Relaxed structures from a DFT study of the coincidence interface of Mo(110) with two sheets of graphene

They can include metastable forms and reference structures, such as a clean host or a free molecule. Learned potentials proposed many of the starting structures, and made any amorphous part.

A periodic cell (C88Mo95), relaxed in r2SCAN+rVV10 with the first 60 atoms held:
183
Lattice="1.8149 10.2666 0 -9.9819 5.1333 0 1.5356 -0.8638 19.158" pbc="T T T"
Mo -9.498 5.388 1.019
Mo -6.763 5.352 1.007
Mo -7.694 7.939 0.998
Mo -4.965 7.908 1.012
Mo 0.507 7.91 1.033
Mo -8.578 10.473 1.008
Mo -4.064 13.086 1.03
Mo -3.14 2.763 1.119
Mo -0.451 2.826 1.093
Mo -4.025 5.33 1.09
Mo -1.329 5.382 1.103
Mo -2.243 7.937 1.085
Mo -5.863 10.504 1.087
Mo -3.175 10.512 1.053
Mo -0.421 10.472 1.096
Mo -6.77 13.063 1.081
C -5.473 10.73 17.224
C -4.086 11.024 17.265
C -4.894 8.398 17.373
C -3.52 8.694 17.408
C -5.863 9.403 17.388
C -3.122 10.023 17.429
C -6.438 11.729 17.39
C -6.036 13.057 17.446
C -3.699 12.345 17.476
C -4.665 13.352 17.452
C -6.088 4.4 17.713
C 2.191 6.304 17.728
C -5.284 7.086 17.651
C -2.564 7.698 17.689
C 2.992 8.919 17.743
C -4.173 2.376 17.841
C -4.732 4.732 17.836
C -8.411 5.111 17.842
C -7.046 5.419 17.807
C -4.325 6.07 17.763
C -2.96 6.374 17.796
C -6.639 6.76 17.816
C -7.204 9.109 17.758
C -1.772 10.313 17.799
C 1.794 4.966 17.877
C 1.209 7.289 17.899
C -7.604 7.77 17.94
C -1.184 7.99 17.892
C 1.611 8.627 17.927
C -0.783 9.33 17.925
C 0.599 0.989 18.03
C -1.795 1.696 18.036
C 0.995 2.318 17.988
C -3.769 3.719 17.988
C -2.386 4.034 17.993
C 0.403 4.657 17.998
C -1.989 5.363 17.994
C -0.193 6.996 17.972
C 0.618 9.624 18.009
C -1.373 11.651 17.969
C -0.797 0.695 18.117
C -1.396 3.029 18.105
C 0.005 3.324 18.098
C -0.593 5.658 18.065
Mo -7.699 4.08 3.201
Mo -4.983 4.074 3.233
Mo 0.514 4.09 3.231
Mo -8.588 6.645 3.198
Mo -5.869 6.653 3.193
Mo -0.4 6.655 3.229
Mo -6.758 9.215 3.194
Mo -4.047 9.2 3.226
Mo -1.328 9.209 3.237
Mo 1.391 9.215 3.229
Mo -7.678 11.792 3.212
Mo -4.973 11.769 3.222
Mo -2.257 11.766 3.242
Mo -1.324 1.511 3.263
Mo -2.231 4.078 3.277
Mo -3.143 6.648 3.257
Mo -6.783 5.365 5.441
Mo -7.674 7.93 5.442
Mo -4.966 7.936 5.449
Mo -5.869 10.496 5.444
Mo 0.49 0.227 5.454
Mo -3.141 2.803 5.468
Mo -0.406 2.803 5.469
Mo -4.054 5.367 5.453
Mo -1.316 5.366 5.462
Mo 1.4 5.363 5.458
Mo -2.223 7.926 5.464
Mo 0.488 7.93 5.459
Mo -3.142 10.495 5.453
Mo -0.417 10.502 5.46
Mo -6.78 13.056 5.459
Mo -4.059 13.062 5.454
Mo -1.321 1.512 7.682
Mo -7.683 4.086 7.67
Mo -4.958 4.086 7.675
Mo -2.221 4.083 7.684
Mo 0.501 4.104 7.697
Mo -5.864 6.645 7.666
Mo -3.137 6.644 7.671
Mo -0.403 6.64 7.711
Mo -8.591 6.655 7.671
Mo -6.787 9.219 7.688
Mo -4.042 9.208 7.667
Mo -1.326 9.214 7.681
Mo 1.394 9.213 7.677
Mo -7.693 11.769 7.696
Mo -4.961 11.776 7.665
Mo -2.231 11.78 7.677
Mo -5.885 10.498 9.847
Mo 0.49 0.229 9.902
Mo -3.13 2.811 9.907
Mo -0.413 2.809 9.905
Mo -6.789 5.379 9.89
Mo -4.041 5.37 9.894
Mo -1.331 5.374 9.92
Mo -7.706 7.936 9.878
Mo -4.956 7.926 9.862
Mo -2.23 7.919 9.922
Mo 0.491 7.934 9.927
Mo -3.122 10.501 9.88
Mo -0.393 10.495 9.913
Mo -6.788 13.055 9.859
Mo -4.026 13.085 9.879
Mo -1.329 1.514 12.04
Mo -7.691 4.093 12.026
Mo -2.217 4.074 12.036
Mo -5.874 6.635 12.036
Mo -6.79 9.2 11.995
Mo -4.085 9.243 12.011
Mo -7.721 11.7 11.982
Mo -4.956 11.797 11.976
Mo -4.941 4.067 12.061
Mo 0.484 4.114 12.059
Mo -0.374 6.609 12.09
Mo -8.618 6.679 12.081
Mo -3.133 6.669 12.096
Mo -1.344 9.213 12.101
Mo 1.373 9.18 12.097
Mo -2.228 11.755 12.081
C -5.143 10.569 14.103
C -7.144 12.614 14.145
C -5.738 12.908 14.11
C -5.945 7.941 14.211
C -4.55 8.235 14.243
C -4.152 9.566 14.243
C -6.547 10.273 14.151
C -7.536 11.28 14.218
C -4.743 11.905 14.199
C -7.154 3.976 14.27
C 1.061 5.829 14.275
C -6.344 6.608 14.308
C -6.944 8.945 14.261
C -2.766 9.884 14.252
C -3.351 12.214 14.32
C 1.649 3.497 14.356
C -5.752 4.269 14.359
C -8.143 4.969 14.393
C -5.352 5.608 14.37
C -7.743 6.309 14.396
C 0.101 6.843 14.436
C -3.576 7.224 14.432
C 1.873 8.491 14.425
C -1.802 8.873 14.405
C -2.362 11.227 14.43
C 1.254 2.161 14.543
C -4.767 3.283 14.496
C 0.66 4.488 14.452
C -2.21 7.531 14.452
C 0.511 8.182 14.479
C -3.973 5.901 14.554
C -1.253 6.516 14.579
C -0.448 9.201 14.574
C 2.274 9.808 14.586
C -0.677 4.194 14.839
C -3.018 4.903 14.834
C -1.645 5.201 14.844
C -1.025 11.519 14.826
C -0.495 0.537 14.88
C -0.096 1.869 14.895
C -3.418 3.575 14.859
C -0.056 10.513 14.856
C -2.453 2.575 15.029
C -1.063 2.871 15.047

A periodic cell (C88Mo97), relaxed in r2SCAN+rVV10 with the first 60 atoms held:
185
Lattice="1.8149 10.2666 0 -9.9819 5.1333 0 1.5356 -0.8638 19.158" pbc="T T T"
Mo -9.498 5.388 1.019
Mo -6.763 5.352 1.007
Mo -7.694 7.939 0.998
Mo -4.965 7.908 1.012
Mo 0.507 7.91 1.033
Mo -8.578 10.473 1.008
Mo -4.064 13.086 1.03
Mo -3.14 2.763 1.119
Mo -0.451 2.826 1.093
Mo -4.025 5.33 1.09
Mo -1.329 5.382 1.103
Mo -2.243 7.937 1.085
Mo -5.863 10.504 1.087
Mo -3.175 10.512 1.053
Mo -0.421 10.472 1.096
Mo -6.77 13.063 1.081
C -5.473 10.73 17.224
C -4.086 11.024 17.265
C -4.894 8.398 17.373
C -3.52 8.694 17.408
C -5.863 9.403 17.388
C -3.122 10.023 17.429
C -6.438 11.729 17.39
C -6.036 13.057 17.446
C -3.699 12.345 17.476
C -4.665 13.352 17.452
C -6.088 4.4 17.713
C 2.191 6.304 17.728
C -5.284 7.086 17.651
C -2.564 7.698 17.689
C 2.992 8.919 17.743
C -4.173 2.376 17.841
C -4.732 4.732 17.836
C -8.411 5.111 17.842
C -7.046 5.419 17.807
C -4.325 6.07 17.763
C -2.96 6.374 17.796
C -6.639 6.76 17.816
C -7.204 9.109 17.758
C -1.772 10.313 17.799
C 1.794 4.966 17.877
C 1.209 7.289 17.899
C -7.604 7.77 17.94
C -1.184 7.99 17.892
C 1.611 8.627 17.927
C -0.783 9.33 17.925
C 0.599 0.989 18.03
C -1.795 1.696 18.036
C 0.995 2.318 17.988
C -3.769 3.719 17.988
C -2.386 4.034 17.993
C 0.403 4.657 17.998
C -1.989 5.363 17.994
C -0.193 6.996 17.972
C 0.618 9.624 18.009
C -1.373 11.651 17.969
C -0.797 0.695 18.117
C -1.396 3.029 18.105
C 0.005 3.324 18.098
C -0.593 5.658 18.065
Mo -1.335 1.511 3.246
Mo -7.708 4.077 3.185
Mo -4.991 4.072 3.216
Mo 0.504 4.09 3.21
Mo -8.594 6.641 3.18
Mo -3.155 6.646 3.238
Mo -5.88 6.653 3.173
Mo -0.412 6.656 3.215
Mo -6.769 9.215 3.179
Mo -4.059 9.197 3.209
Mo -1.34 9.208 3.219
Mo 1.378 9.217 3.209
Mo -7.688 11.792 3.191
Mo -4.98 11.763 3.201
Mo -2.271 11.766 3.223
Mo -2.245 4.079 3.258
Mo 0.469 0.225 5.41
Mo -3.167 2.796 5.427
Mo -0.429 2.794 5.415
Mo -6.793 5.368 5.405
Mo -4.081 5.372 5.412
Mo -1.338 5.363 5.429
Mo 1.38 5.364 5.419
Mo -7.696 7.928 5.412
Mo -4.984 7.936 5.414
Mo -2.252 7.923 5.431
Mo 0.47 7.931 5.424
Mo -5.894 10.496 5.409
Mo -3.166 10.492 5.422
Mo -0.448 10.498 5.42
Mo -6.794 13.065 5.404
Mo -4.078 13.066 5.42
Mo -1.365 1.497 7.616
Mo -7.716 4.092 7.619
Mo -4.985 4.08 7.627
Mo -2.277 4.084 7.613
Mo 0.461 4.083 7.632
Mo -8.607 6.64 7.615
Mo -5.894 6.645 7.628
Mo -3.172 6.645 7.632
Mo -6.808 9.211 7.64
Mo -4.087 9.208 7.627
Mo -1.362 9.206 7.641
Mo 1.35 9.219 7.621
Mo -7.72 11.771 7.63
Mo -4.988 11.776 7.612
Mo -2.269 11.774 7.635
Mo -0.449 6.639 7.651
Mo -0.504 2.727 9.731
Mo -3.176 2.802 9.847
Mo -6.798 5.374 9.818
Mo -4.076 5.376 9.841
Mo -7.723 7.914 9.847
Mo -4.992 7.916 9.84
Mo -2.291 7.934 9.847
Mo -5.903 10.481 9.824
Mo -3.186 10.493 9.819
Mo -6.782 13.119 9.751
Mo -4.082 13.067 9.808
Mo 0.439 0.239 9.875
Mo -1.375 5.369 9.858
Mo 1.361 5.371 9.884
Mo 0.424 7.951 9.857
Mo -0.49 10.478 9.876
Mo 0.255 3.808 11.78
Mo -7.597 12.013 11.808
Mo -7.695 4.089 11.988
Mo -5.01 4.106 11.991
Mo -5.914 6.642 12.001
Mo -0.535 6.66 11.977
Mo -6.789 9.155 12.02
Mo -4.106 9.188 11.996
Mo -4.985 11.767 11.973
Mo -2.322 11.805 11.995
Mo -1.436 1.489 12.099
Mo -2.347 4.033 12.065
Mo -8.638 6.524 12.069
Mo -3.202 6.634 12.057
Mo -1.392 9.238 12.063
Mo 1.291 9.257 12.058
Mo 1.285 5.272 13.236
C -5.216 2.899 14.127
C -4.211 10.537 14.124
C -4.809 12.869 14.14
C -4.813 4.233 14.242
C -7.212 4.949 14.247
C -5.812 5.24 14.176
C -4.614 9.202 14.243
C -2.805 10.829 14.194
C -5.221 11.538 14.25
C -2.404 12.161 14.243
C -2.831 2.215 14.307
C -5.419 6.581 14.272
C -4.008 6.866 14.334
C -3.609 8.204 14.299
C -5.794 13.88 14.277
C -1.862 1.206 14.422
C -3.415 4.538 14.38
C -6.015 8.914 14.423
C -1.828 9.819 14.388
C -0.458 10.126 14.42
C -7.164 13.558 14.445
C 0.446 0.518 14.531
C -2.425 3.551 14.53
C -3.02 5.879 14.518
C -8.174 5.963 14.507
C -6.409 7.58 14.453
C -2.223 8.492 14.492
C 1.853 9.441 14.48
C 0.496 9.11 14.607
C -6.573 11.237 14.618
C -0.513 1.535 14.678
C 2.431 7.108 14.728
C -7.773 7.278 14.734
C -1.275 7.504 14.847
C -6.967 9.903 14.796
C -1.674 6.173 14.9
C 0.093 7.815 14.932
C -1.109 3.83 15.013
C -0.134 2.82 15.056
C 1.255 3.114 15.093
C 1.069 6.815 15.075
C 1.676 4.455 15.23
C -0.724 5.166 15.17
C 0.669 5.482 15.336

A periodic cell (C88Mo97), relaxed in r2SCAN+rVV10 with the first 60 atoms held:
185
Lattice="1.8149 10.2666 0 -9.9819 5.1333 0 1.5356 -0.8638 19.158" pbc="T T T"
Mo -9.498 5.388 1.019
Mo -6.763 5.352 1.007
Mo -7.694 7.939 0.998
Mo -4.965 7.908 1.012
Mo 0.507 7.91 1.033
Mo -8.578 10.473 1.008
Mo -4.064 13.086 1.03
Mo -3.14 2.763 1.119
Mo -0.451 2.826 1.093
Mo -4.025 5.33 1.09
Mo -1.329 5.382 1.103
Mo -2.243 7.937 1.085
Mo -5.863 10.504 1.087
Mo -3.175 10.512 1.053
Mo -0.421 10.472 1.096
Mo -6.77 13.063 1.081
C -5.473 10.73 17.224
C -4.086 11.024 17.265
C -4.894 8.398 17.373
C -3.52 8.694 17.408
C -5.863 9.403 17.388
C -3.122 10.023 17.429
C -6.438 11.729 17.39
C -6.036 13.057 17.446
C -3.699 12.345 17.476
C -4.665 13.352 17.452
C -6.088 4.4 17.713
C 2.191 6.304 17.728
C -5.284 7.086 17.651
C -2.564 7.698 17.689
C 2.992 8.919 17.743
C -4.173 2.376 17.841
C -4.732 4.732 17.836
C -8.411 5.111 17.842
C -7.046 5.419 17.807
C -4.325 6.07 17.763
C -2.96 6.374 17.796
C -6.639 6.76 17.816
C -7.204 9.109 17.758
C -1.772 10.313 17.799
C 1.794 4.966 17.877
C 1.209 7.289 17.899
C -7.604 7.77 17.94
C -1.184 7.99 17.892
C 1.611 8.627 17.927
C -0.783 9.33 17.925
C 0.599 0.989 18.03
C -1.795 1.696 18.036
C 0.995 2.318 17.988
C -3.769 3.719 17.988
C -2.386 4.034 17.993
C 0.403 4.657 17.998
C -1.989 5.363 17.994
C -0.193 6.996 17.972
C 0.618 9.624 18.009
C -1.373 11.651 17.969
C -0.797 0.695 18.117
C -1.396 3.029 18.105
C 0.005 3.324 18.098
C -0.593 5.658 18.065
Mo -1.321 1.512 3.247
Mo -7.697 4.081 3.184
Mo -4.979 4.074 3.216
Mo 0.516 4.09 3.211
Mo -8.583 6.643 3.178
Mo -3.14 6.646 3.238
Mo -5.864 6.653 3.176
Mo -0.396 6.657 3.215
Mo -6.757 9.215 3.177
Mo -4.044 9.199 3.207
Mo -1.327 9.208 3.22
Mo 1.39 9.219 3.207
Mo -7.675 11.794 3.189
Mo -4.969 11.764 3.2
Mo -2.254 11.765 3.225
Mo -2.23 4.082 3.256
Mo 0.494 0.229 5.415
Mo -3.138 2.799 5.429
Mo -0.403 2.794 5.421
Mo -6.776 5.37 5.41
Mo -4.047 5.373 5.421
Mo -1.31 5.366 5.428
Mo 1.406 5.362 5.416
Mo -7.67 7.926 5.407
Mo -4.955 7.934 5.411
Mo -2.222 7.929 5.426
Mo 0.496 7.933 5.425
Mo -5.868 10.493 5.402
Mo -3.135 10.488 5.421
Mo -0.408 10.496 5.425
Mo -6.775 13.064 5.406
Mo -4.05 13.07 5.406
Mo -1.312 1.519 7.641
Mo -7.689 4.094 7.613
Mo -4.953 4.097 7.602
Mo -2.208 4.086 7.626
Mo 0.51 4.081 7.632
Mo -8.578 6.654 7.631
Mo -5.858 6.66 7.629
Mo -3.121 6.658 7.632
Mo -0.398 6.654 7.641
Mo -6.766 9.21 7.628
Mo -4.034 9.208 7.625
Mo -1.303 9.21 7.648
Mo 1.404 9.227 7.647
Mo -7.683 11.79 7.635
Mo -4.969 11.755 7.571
Mo -2.208 11.77 7.607
Mo -4.099 12.957 9.627
Mo -3.111 2.821 9.824
Mo -6.812 5.401 9.835
Mo -3.996 5.432 9.799
Mo -1.281 5.394 9.832
Mo -4.934 7.928 9.843
Mo -5.862 10.479 9.805
Mo -3.092 10.493 9.837
Mo -6.771 13.078 9.832
Mo 0.502 0.243 9.863
Mo -0.383 2.784 9.856
Mo 1.403 5.362 9.85
Mo -7.669 7.923 9.857
Mo -2.185 7.966 9.866
Mo 0.518 7.957 9.901
Mo -0.38 10.528 9.886
Mo -5.187 3.891 11.529
Mo -2.096 4.084 11.901
Mo -4.934 11.814 11.948
Mo -1.286 1.546 12.002
Mo -5.803 6.634 12.04
Mo -3.011 6.77 12.044
Mo -6.735 9.182 11.979
Mo -4.024 9.295 11.984
Mo -7.614 11.753 11.992
Mo 0.563 4.109 12.065
Mo -7.761 4.156 12.101
Mo -0.357 6.643 12.072
Mo -8.568 6.682 12.071
Mo 1.382 9.193 12.088
Mo -1.312 9.279 12.073
Mo -2.158 11.846 12.11
Mo -4.086 4.611 13.327
C -6.495 10.383 14.101
C -5.087 10.684 14.071
C -5.898 8.029 14.199
C -6.897 9.046 14.222
C -4.102 9.667 14.215
C -2.717 10.006 14.22
C -7.489 11.388 14.232
C -4.675 12.023 14.231
C -7.081 12.719 14.235
C -5.678 13.025 14.226
C 1.101 5.933 14.279
C -4.501 8.332 14.283
C -1.763 8.973 14.339
C 1.69 3.606 14.366
C -7.697 6.414 14.44
C -6.288 6.693 14.383
C 0.129 6.943 14.393
C 0.555 8.287 14.418
C -7.094 4.081 14.457
C 0.695 4.594 14.484
C -8.099 5.074 14.474
C -2.185 7.631 14.509
C 1.919 8.591 14.45
C -0.402 9.313 14.481
C -2.313 11.349 14.481
C -3.305 12.338 14.522
C 1.3 2.269 14.563
C -3.544 7.33 14.594
C 2.321 9.912 14.619
C -1.219 6.62 14.654
C -0.007 10.618 14.822
C -0.45 0.643 14.882
C -0.047 1.975 14.921
C -0.628 4.309 14.949
C -5.751 4.379 14.884
C -5.343 5.731 14.875
C -0.97 11.625 14.886
C -4.77 3.362 15.014
C -1.588 5.323 15.034
C -3.96 6.051 15.036
C -1.008 2.976 15.136
C -2.388 2.66 15.2
C -2.967 5.033 15.246
C -3.379 3.669 15.272

A periodic cell (C88Mo96), relaxed in r2SCAN+rVV10 with the first 60 atoms held:
184
Lattice="1.8149 10.2666 0 -9.9819 5.1333 0 1.5356 -0.8638 19.158" pbc="T T T"
Mo -9.498 5.388 1.019
Mo -6.763 5.352 1.007
Mo -7.694 7.939 0.998
Mo -4.965 7.908 1.012
Mo 0.507 7.91 1.033
Mo -8.578 10.473 1.008
Mo -4.064 13.086 1.03
Mo -3.14 2.763 1.119
Mo -0.451 2.826 1.093
Mo -4.025 5.33 1.09
Mo -1.329 5.382 1.103
Mo -2.243 7.937 1.085
Mo -5.863 10.504 1.087
Mo -3.175 10.512 1.053
Mo -0.421 10.472 1.096
Mo -6.77 13.063 1.081
C -5.473 10.73 17.224
C -4.086 11.024 17.265
C -4.894 8.398 17.373
C -3.52 8.694 17.408
C -5.863 9.403 17.388
C -3.122 10.023 17.429
C -6.438 11.729 17.39
C -6.036 13.057 17.446
C -3.699 12.345 17.476
C -4.665 13.352 17.452
C -6.088 4.4 17.713
C 2.191 6.304 17.728
C -5.284 7.086 17.651
C -2.564 7.698 17.689
C 2.992 8.919 17.743
C -4.173 2.376 17.841
C -4.732 4.732 17.836
C -8.411 5.111 17.842
C -7.046 5.419 17.807
C -4.325 6.07 17.763
C -2.96 6.374 17.796
C -6.639 6.76 17.816
C -7.204 9.109 17.758
C -1.772 10.313 17.799
C 1.794 4.966 17.877
C 1.209 7.289 17.899
C -7.604 7.77 17.94
C -1.184 7.99 17.892
C 1.611 8.627 17.927
C -0.783 9.33 17.925
C 0.599 0.989 18.03
C -1.795 1.696 18.036
C 0.995 2.318 17.988
C -3.769 3.719 17.988
C -2.386 4.034 17.993
C 0.403 4.657 17.998
C -1.989 5.363 17.994
C -0.193 6.996 17.972
C 0.618 9.624 18.009
C -1.373 11.651 17.969
C -0.797 0.695 18.117
C -1.396 3.029 18.105
C 0.005 3.324 18.098
C -0.593 5.658 18.065
Mo -7.699 4.081 3.201
Mo -4.983 4.076 3.234
Mo 0.512 4.09 3.226
Mo -8.586 6.644 3.195
Mo -5.868 6.654 3.191
Mo -0.402 6.657 3.23
Mo -6.759 9.216 3.195
Mo -4.049 9.202 3.225
Mo -1.33 9.21 3.236
Mo 1.387 9.219 3.227
Mo -7.678 11.794 3.206
Mo -4.971 11.767 3.217
Mo -2.259 11.767 3.241
Mo -1.324 1.513 3.264
Mo -2.236 4.081 3.275
Mo -3.144 6.649 3.255
Mo 0.489 0.228 5.449
Mo -6.78 5.371 5.441
Mo 1.396 5.366 5.449
Mo -7.68 7.931 5.439
Mo -4.964 7.938 5.446
Mo -5.87 10.5 5.442
Mo -6.775 13.065 5.443
Mo -4.056 13.067 5.447
Mo -3.146 2.801 5.464
Mo -0.414 2.795 5.453
Mo -4.058 5.371 5.454
Mo -1.321 5.365 5.459
Mo -2.23 7.928 5.458
Mo 0.49 7.932 5.454
Mo -3.143 10.495 5.454
Mo -0.423 10.5 5.46
Mo -1.326 1.518 7.688
Mo -7.681 4.085 7.672
Mo -4.96 4.089 7.674
Mo -2.231 4.083 7.686
Mo 0.485 4.084 7.682
Mo -3.137 6.645 7.681
Mo -8.591 6.65 7.677
Mo -5.873 6.655 7.671
Mo -0.419 6.65 7.69
Mo -6.781 9.218 7.671
Mo -4.044 9.213 7.671
Mo -1.32 9.212 7.687
Mo 1.392 9.221 7.682
Mo -7.687 11.79 7.679
Mo -4.956 11.784 7.665
Mo -2.231 11.785 7.68
Mo 0.492 0.226 9.914
Mo -3.134 2.821 9.911
Mo -0.428 2.79 9.925
Mo -6.779 5.369 9.897
Mo -4.056 5.377 9.898
Mo -1.339 5.367 9.938
Mo 1.37 5.361 9.908
Mo -7.704 7.924 9.899
Mo -4.957 7.933 9.865
Mo -2.228 7.928 9.926
Mo 0.491 7.939 9.942
Mo -5.867 10.503 9.851
Mo -3.116 10.512 9.886
Mo -0.4 10.504 9.922
Mo -6.776 13.072 9.875
Mo -4.033 13.085 9.887
Mo -1.332 1.518 12.039
Mo -5.868 6.645 12.039
Mo -6.763 9.196 12.022
Mo -4.074 9.257 12.02
Mo -7.65 11.754 12.048
Mo -4.955 11.823 12.006
Mo -7.689 4.111 12.059
Mo -4.935 4.079 12.072
Mo -2.23 4.08 12.057
Mo 0.482 4.103 12.128
Mo -0.413 6.64 12.137
Mo -8.613 6.672 12.108
Mo -3.146 6.675 12.106
Mo -1.34 9.225 12.113
Mo 1.382 9.191 12.115
Mo -2.214 11.767 12.089
C -5.091 10.65 14.143
C -5.895 8.022 14.184
C -4.496 8.318 14.235
C -6.493 10.356 14.173
C -4.691 11.983 14.235
C -5.689 12.986 14.201
C -7.104 4.056 14.31
C -5.3 5.689 14.347
C 1.124 5.913 14.348
C -6.294 6.685 14.301
C -6.891 9.024 14.27
C -4.098 9.646 14.252
C -2.709 9.964 14.261
C -7.479 11.364 14.306
C -3.296 12.293 14.326
C -7.084 12.694 14.301
C 1.701 3.578 14.391
C -5.701 4.349 14.358
C -7.692 6.389 14.425
C -3.519 7.307 14.407
C -2.15 7.613 14.429
C -1.742 8.956 14.414
C -2.306 11.306 14.438
C -4.713 3.364 14.486
C 0.721 4.572 14.507
C -8.092 5.05 14.456
C -3.913 5.982 14.502
C 0.164 6.928 14.472
C 1.934 8.571 14.534
C 1.307 2.242 14.583
C -1.194 6.596 14.571
C 0.571 8.265 14.554
C -0.388 9.283 14.615
C 2.334 9.891 14.686
C -3.358 3.656 14.831
C -2.957 4.984 14.797
C -1.589 5.282 14.841
C -0.968 11.599 14.837
C -0.04 1.95 14.948
C -0.621 4.275 14.861
C -0.001 10.594 14.9
C -0.438 0.618 14.953
C -2.397 2.657 15.026
C -1.009 2.953 15.068

A slab (C88Mo96), relaxed in r2SCAN+rVV10 with the first 60 atoms held:
184
Lattice="1.8149 10.2666 0 -9.9819 5.1333 0 0 0 30.1529" pbc="T T F"
C -5.473 10.73 9.581
C -4.086 11.024 9.622
C -4.894 8.398 9.73
C -5.863 9.403 9.745
C -6.438 11.729 9.746
C -3.52 8.694 9.765
C -3.122 10.023 9.785
C -3.699 12.345 9.833
C -6.036 13.057 9.803
C -4.665 13.352 9.808
C -5.284 7.086 10.007
C -2.564 7.698 10.046
C -6.088 4.4 10.069
C -4.325 6.07 10.119
C -7.204 9.109 10.114
C -7.791 11.437 10.085
C -6.99 14.052 10.1
C -4.173 2.376 10.198
C -4.732 4.732 10.192
C -8.411 5.111 10.199
C -7.046 5.419 10.164
C -2.96 6.374 10.153
C -6.639 6.76 10.173
C -1.184 7.99 10.249
C -8.188 10.099 10.234
C -1.772 10.313 10.156
C -3.769 3.719 10.344
C -2.386 4.034 10.349
C -0.193 6.996 10.329
C 1.209 7.289 10.256
C -8.987 7.452 10.345
C -7.604 7.77 10.297
C -0.783 9.33 10.282
C -1.373 11.651 10.326
C -8.371 13.761 10.284
C -1.795 1.696 10.393
C 0.403 4.657 10.355
C -1.989 5.363 10.351
C -0.593 5.658 10.421
C -9.383 6.122 10.387
C 0.618 9.624 10.365
C -0.797 0.695 10.474
C -1.396 3.029 10.462
C 0.005 3.324 10.454
Mo -7.962 4.524 12.534
Mo -5.227 4.489 12.522
Mo -3.43 7.044 12.526
Mo -6.158 7.075 12.513
Mo -7.042 9.609 12.523
Mo -7.939 12.18 12.547
Mo -2.529 12.222 12.545
Mo -1.604 1.899 12.634
Mo -2.489 4.467 12.605
Mo 0.206 4.518 12.618
Mo -8.897 7.096 12.608
Mo -0.707 7.073 12.6
Mo -4.327 9.641 12.601
Mo -1.64 9.649 12.568
Mo 1.114 9.608 12.611
Mo -5.235 12.199 12.596
C -4.475 9.673 6.522
C -5.456 10.681 6.508
C -5.053 12.012 6.548
C -4.877 8.346 6.624
C -3.1 9.982 6.568
C -6.83 10.373 6.6
C -2.699 11.311 6.649
C -3.679 12.317 6.636
C -6.032 13.017 6.633
C -3.899 7.342 6.72
C -2.525 7.647 6.715
C -6.25 8.042 6.726
C -7.229 9.048 6.727
C -2.123 8.975 6.653
C -0.752 9.283 6.745
C -7.808 11.38 6.661
C -7.406 12.71 6.66
C -5.096 3.374 6.785
C -7.447 4.075 6.761
C -6.074 4.381 6.807
C 0.804 5.941 6.787
C -4.3 6.018 6.843
C -1.549 6.642 6.823
C -6.649 6.717 6.846
C -0.175 6.947 6.785
C 0.226 8.275 6.759
C -0.352 10.609 6.842
C -1.333 11.615 6.823
C -8.382 13.715 6.762
C -0.794 0.646 6.94
C -2.748 2.673 6.948
C -3.726 3.681 6.912
C 0.404 4.616 6.906
C -3.324 5.01 6.928
C -8.423 5.079 6.869
C -1.949 5.317 6.936
C -5.673 5.709 6.85
C -8.021 6.408 6.922
C -8.597 8.744 6.891
C -7.982 15.041 6.866
C -0.392 1.974 7.016
C -1.373 2.981 7.026
C -0.969 4.311 6.993
C -8.999 7.416 6.975
Mo -6.165 3.214 14.717
Mo -3.449 3.21 14.749
Mo -7.051 5.777 14.711
Mo -4.333 5.789 14.707
Mo -2.513 8.336 14.743
Mo -7.935 8.356 14.741
Mo -5.224 8.351 14.71
Mo -8.848 10.924 14.744
Mo -6.142 10.929 14.724
Mo -3.436 10.901 14.733
Mo -7.061 13.487 14.744
Mo -0.7 3.215 14.79
Mo -9.773 5.78 14.778
Mo -1.61 5.782 14.771
Mo 0.203 8.344 14.75
Mo -0.724 10.903 14.756
Mo -1.618 1.931 16.981
Mo -7.957 4.492 16.965
Mo -5.246 4.501 16.964
Mo -2.528 4.502 16.97
Mo 0.212 4.496 16.978
Mo -8.86 7.06 16.97
Mo -6.143 7.061 16.962
Mo -3.432 7.068 16.963
Mo -0.699 7.059 16.977
Mo -7.049 9.63 16.968
Mo -4.336 9.63 16.961
Mo -1.615 9.627 16.975
Mo 1.108 9.632 16.979
Mo -7.959 12.199 16.972
Mo -5.239 12.196 16.962
Mo -2.526 12.198 16.972
Mo -6.151 3.215 19.2
Mo -3.431 3.214 19.201
Mo -0.704 3.213 19.198
Mo -9.777 5.78 19.199
Mo -7.055 5.78 19.2
Mo -4.335 5.779 19.199
Mo -1.613 5.779 19.198
Mo -7.959 8.345 19.201
Mo -5.24 8.344 19.199
Mo -2.522 8.346 19.197
Mo 0.203 8.346 19.204
Mo -8.868 10.911 19.205
Mo -6.146 10.912 19.198
Mo -3.43 10.913 19.199
Mo -0.708 10.914 19.206
Mo -7.054 13.479 19.197
Mo -1.613 1.928 21.433
Mo -7.964 4.497 21.434
Mo -5.243 4.496 21.433
Mo -2.52 4.495 21.434
Mo 0.203 4.496 21.433
Mo -8.872 7.063 21.434
Mo -6.148 7.062 21.433
Mo -3.427 7.061 21.433
Mo -0.706 7.063 21.434
Mo -7.056 9.626 21.433
Mo -4.334 9.628 21.432
Mo -1.613 9.63 21.434
Mo 1.111 9.628 21.435
Mo -7.964 12.194 21.434
Mo -5.243 12.196 21.432
Mo -2.522 12.198 21.434
Mo -6.151 3.212 23.566
Mo -3.429 3.213 23.564
Mo -0.705 3.212 23.565
Mo -9.78 5.779 23.564
Mo -7.058 5.777 23.565
Mo -4.334 5.78 23.565
Mo -1.612 5.778 23.564
Mo -7.964 8.344 23.563
Mo -5.241 8.344 23.566
Mo -2.521 8.346 23.564
Mo 0.202 8.345 23.564
Mo -8.871 10.91 23.563
Mo -6.149 10.911 23.564
Mo -3.429 10.912 23.565
Mo -0.707 10.914 23.563
Mo -7.057 13.477 23.565
